Relaxed surfaces of TiTe2 (P-3c1)

Miller indices refer to the conventional cell with roughly a = 10.0 Å, c = 14.0 Å. A slab's termination, or an adsorbate's site, needn't be the most stable one. Unless it was free, the lattice is the bulk crystal's, which may come from another functional.

A (0001) slab (28 Te and 14 Ti atoms), relaxed in r2SCAN+rVV10:
42
Lattice="9.9689 0 0 -4.9845 8.6333 0 0 0 25.2084" pbc="T T F"
Te 1.421 4.106 7.35
Te -2.139 5.349 7.35
Te 0.718 7.811 7.35
Te 2.14 0.416 7.351
Te 8.538 1.645 7.351
Te 4.984 2.878 7.359
Te 4.275 6.572 7.351
Ti 0 0 9.059
Ti 6.408 1.232 9.074
Ti 2.848 2.468 9.074
Ti -0.723 3.708 9.06
Ti 5.698 4.933 9.074
Ti 2.135 6.153 9.06
Ti -1.412 7.406 9.06
Te 4.272 0.827 10.782
Te 0.695 2.064 10.757
Te 7.117 3.286 10.782
Te 3.564 4.52 10.782
Te 0 5.756 10.782
Te -3.544 7 10.757
Te 2.85 8.203 10.757
Te 4.984 2.878 14.427
Te -1.42 4.113 14.426
Te 2.132 5.347 14.426
Te -0.712 7.807 14.426
Te 7.834 0.43 14.452
Te 1.44 1.634 14.452
Te 5.679 6.569 14.452
Ti 0 0 16.149
Ti 3.572 1.228 16.148
Ti 7.12 2.48 16.148
Ti 0.713 3.7 16.135
Ti 4.261 4.926 16.148
Ti -2.137 6.166 16.135
Ti 1.423 7.401 16.135
Te 0 5.756 17.85
Te 5.702 0.822 17.858
Te -0.709 2.062 17.858
Te 2.845 3.284 17.858
Te 6.406 4.527 17.858
Te 3.554 6.988 17.858
Te -2.844 8.217 17.858
